Relaxed surfaces of Pt2Ge (I4/mmm)

Miller indices refer to the conventional cell with roughly a = 4.0 Å, c = 6.3 Å. A slab's termination, or an adsorbate's site, needn't be the most stable one. Unless it was free, the lattice is the bulk crystal's, which may come from another functional.

A (001) slab (10 Ge and 20 Pt atoms), relaxed in r2SCAN:
30
Lattice="5.6159 0 0 0 5.6159 0 0 0 30.02" pbc="T T F"
Ge 0 0 7.36
Pt 1.444 1.443 8.732
Pt 4.172 1.443 8.732
Pt 1.444 4.173 8.732
Pt 4.172 4.173 8.732
Ge 2.808 0 10.248
Ge 0 2.808 10.248
Pt 1.403 1.404 11.861
Pt 4.213 1.404 11.861
Pt 1.403 4.212 11.861
Pt 4.213 4.212 11.861
Ge 0 0 13.432
Ge 2.808 2.808 13.427
Pt 1.406 1.404 15.01
Pt 4.21 1.404 15.01
Pt 1.406 4.212 15.01
Pt 4.21 4.212 15.01
Ge 2.808 0 16.593
Ge 0 2.808 16.588
Pt 1.403 1.404 18.158
Pt 4.213 1.404 18.158
Pt 1.403 4.212 18.158
Pt 4.213 4.212 18.158
Ge 0 0 19.772
Ge 2.808 2.808 19.772
Pt 1.444 1.365 21.288
Pt 4.172 1.365 21.288
Pt 1.444 4.251 21.288
Pt 4.172 4.251 21.288
Ge 0 2.808 22.659

A (001) slab (10 Ge and 20 Pt atoms), relaxed in r2SCAN with the first 12 atoms held:
30
Lattice="5.6159 0 0 0 5.6159 0 0 0 28.44" pbc="T T F"
Ge 0 0 11.85
Ge 2.808 2.808 11.85
Pt 1.404 1.404 13.43
Pt 4.212 1.404 13.43
Pt 1.404 4.212 13.43
Pt 4.212 4.212 13.43
Ge 2.808 0 15.01
Ge 0 2.808 15.01
Pt 1.404 1.404 16.59
Pt 4.212 1.404 16.59
Pt 1.404 4.212 16.59
Pt 4.212 4.212 16.59
Pt 4.621 0.995 7.274
Pt 1.813 1.813 7.274
Pt 3.803 3.803 7.274
Pt 0.995 4.621 7.274
Ge 2.808 0 8.643
Ge 0 2.808 8.643
Pt 1.411 1.411 10.297
Pt 4.219 1.397 10.297
Pt 1.397 4.219 10.297
Pt 4.205 4.205 10.297
Ge 0 0 18.184
Ge 2.808 2.808 18.184
Pt 1.403 1.403 19.769
Pt 4.211 1.404 19.769
Pt 1.404 4.211 19.769
Pt 4.212 4.212 19.769
Ge 2.808 0 21.312
Ge 0 2.808 21.312

A (114) slab (10 Ge and 20 Pt atoms), relaxed in r2SCAN:
30
Lattice="5.6159 0 0 2.8079 6.4439 0 0 0 27.9897" pbc="T T F"
Ge 3.042 5.579 7.812
Pt 4.291 0.872 8.447
Pt 1.558 1.089 8.506
Pt 3.201 3.304 8.542
Ge 5.617 2.943 8.987
Pt 6.93 4.92 9.731
Pt 4.198 5.248 10.147
Ge 2.99 0.626 10.575
Pt 1.427 2.583 11.146
Pt 4.234 2.701 11.238
Ge 2.648 4.659 11.953
Pt 1.431 0.217 12.655
Pt 4.229 0.252 12.703
Ge 5.693 2.255 13.233
Pt 4.206 4.164 13.919
Pt 7.026 4.236 14.071
Ge 5.539 6.145 14.756
Pt 1.377 1.74 15.334
Pt 4.195 1.704 15.287
Ge 2.967 3.742 16.037
Pt 6.998 5.7 16.752
Pt 4.188 5.818 16.844
Ge 5.434 1.33 17.415
Pt 1.418 3.152 17.843
Pt 4.302 3.481 18.259
Ge 5.615 5.457 19.003
Pt 2.415 5.096 19.447
Pt 1.25 0.868 19.484
Pt 4.132 1.084 19.543
Ge 2.574 2.821 20.178

A (101) slab (5 Ge and 10 Pt atoms), relaxed in r2SCAN:
15
Lattice="3.971 0 0 -1.9855 3.732 0 0 0 29.3507" pbc="T T F"
Pt 0 0.796 7.553
Ge 1.986 2.109 7.759
Pt 0 3.245 8.884
Pt 1.986 1.941 10.426
Ge 0 3.231 11.345
Pt 0 0.823 12.129
Pt 0 3.513 13.836
Ge 0 1.126 14.675
Pt 1.986 2.47 15.515
Pt 0 1.429 17.222
Ge 1.986 2.753 18.005
Pt 1.986 0.311 18.925
Pt 1.986 2.739 20.466
Ge 1.986 0.143 21.592
Pt 0 1.456 21.798

A (111) slab (10 Ge and 20 Pt atoms), relaxed in r2SCAN:
30
Lattice="5.6159 0 0 -2.8079 6.9157 0 0 0 27.0503" pbc="T T F"
Ge 3.021 3.228 7.833
Pt 3.268 5.752 8.246
Pt 4.346 1.138 8.394
Pt 1.535 1.38 8.466
Ge 0.061 6.091 8.736
Pt 1.418 4.073 9.614
Pt -1.284 3.843 9.831
Ge 0.09 1.832 10.362
Pt -1.374 6.624 10.886
Pt 1.435 6.659 10.9
Ge 2.821 4.649 11.644
Pt 4.251 2.6 12.274
Pt 1.431 2.68 12.269
Ge 2.795 0.6 12.799
Pt -1.392 5.495 13.531
Pt 1.392 5.523 13.519
Ge 0.013 3.503 14.251
Pt 1.377 1.423 14.782
Pt 4.173 1.503 14.776
Ge 2.794 6.37 15.406
Pt -1.435 4.36 16.15
Pt 1.374 4.395 16.164
Ge 2.718 2.271 16.689
Pt 4.092 0.26 17.219
Pt 1.39 0.03 17.436
Ge -0.061 4.928 18.314
Pt 1.273 2.723 18.585
Pt 4.078 2.965 18.656
Pt 2.348 5.267 18.804
Ge -0.213 0.875 19.218
